Relaxed point defects in Pt5Cd2AlSi7 (R3m)

Each is one defect in a periodic cell, named by the atoms that it adds and removes. Nearby atoms may have rearranged, and its site needn't be the most stable one. Unless it was free, the lattice is the bulk crystal's, which may come from another functional.

One Cd vacancy (Al7Cd13Pt35Si49), relaxed in r2SCAN:
104
Lattice="8.1274 7.0386 0 -10.1593 3.5193 0 -20.3186 4.6924 17.7941" pbc="T T T"
Cd -4.028 2.366 1.51
Cd -2.042 5.818 1.51
Cd 2.04 5.819 1.51
Cd -6.117 5.898 1.509
Cd -4.015 9.389 1.509
Cd -0.037 9.401 1.51
Cd -1.714 3.329 2.869
Cd -10.155 3.895 2.858
Cd -8.437 6.858 2.872
Cd -6.103 3.529 3.069
Cd -4.059 7.039 3.091
Cd -0.001 7.025 3.068
Cd -6.082 10.558 3.068
Pt -8.169 2.347 4.582
Pt -4.04 2.376 4.583
Pt -2.028 5.772 4.588
Pt -6.165 5.906 4.587
Pt -8.108 9.342 4.585
Pt -3.984 9.426 4.585
Pt -10.155 5.86 4.751
Si -4.121 4.717 5.227
Si -2.024 8.141 5.228
Si -6.039 8.249 5.226
Si -8.129 11.729 5.197
Si -12.21 4.705 5.293
Si -8.125 4.668 5.295
Si -10.135 8.217 5.293
Si -8.141 2.355 6.969
Si -14.22 5.88 6.971
Si -6.112 5.876 6.976
Si -12.189 9.377 6.977
Si -8.128 9.382 6.972
Si -4.057 9.404 6.975
Si -10.162 5.871 7.114
Pt -16.262 4.701 7.764
Pt -12.213 4.699 7.849
Pt -14.234 8.226 7.793
Pt -10.159 8.233 7.848
Pt -6.091 8.225 7.792
Pt -2.039 8.213 7.792
Pt -8.121 4.687 7.85
Si -10.169 3.515 8.747
Si -16.252 7.038 8.738
Si -8.12 7.048 8.75
Si -14.23 10.566 8.733
Si -10.163 10.577 8.734
Si -6.117 10.564 8.736
Si -12.207 7.054 8.752
Al -16.264 4.695 10.324
Al -14.229 8.215 10.341
Al -6.098 8.216 10.339
Al -12.2 11.73 10.34
Al -12.205 4.697 10.374
Al -18.285 8.209 10.375
Al -10.163 8.216 10.373
Pt -14.243 3.521 11.257
Pt -20.327 7.037 11.263
Pt -16.249 7.032 11.263
Pt -12.201 7.048 11.271
Pt -18.283 10.56 11.265
Pt -14.231 10.557 11.256
Pt -10.164 10.567 11.255
Si -18.288 5.869 12.007
Si -14.225 5.864 12.027
Si -20.321 9.387 12.008
Si -16.254 9.381 12.022
Si -12.196 9.395 12.021
Si -8.137 9.387 12.017
Si -14.236 12.905 12.003
Si -24.385 7.034 13.706
Si -20.315 7.033 13.706
Si -16.238 7.027 13.713
Si -12.189 7.044 13.718
Si -14.227 10.546 13.707
Si -18.279 10.553 13.71
Si -10.156 10.55 13.704
Pt -22.356 5.858 14.515
Pt -18.278 5.856 14.518
Pt -20.313 9.384 14.52
Pt -16.257 9.368 14.549
Pt -12.191 9.392 14.549
Pt -18.287 12.897 14.539
Pt -24.367 9.375 14.556
Si -26.411 8.209 15.377
Si -22.328 8.198 15.371
Si -18.298 8.194 15.368
Si -14.217 8.207 15.385
Si -20.321 11.725 15.376
Si -16.252 11.721 15.374
Si -12.191 11.748 15.364
Si -22.366 5.853 17.095
Si -18.266 5.852 17.101
Si -24.331 9.372 17.127
Si -20.311 9.401 17.099
Si -16.278 9.351 17.124
Si -22.357 12.946 17.123
Si -18.283 12.903 17.104
Pt -20.32 4.752 17.739
Pt -26.382 8.207 17.749
Pt -22.292 8.181 17.745
Pt -18.33 8.175 17.743
Pt -16.271 11.71 17.746
Pt -20.324 11.758 17.749
Pt -24.375 11.731 17.756
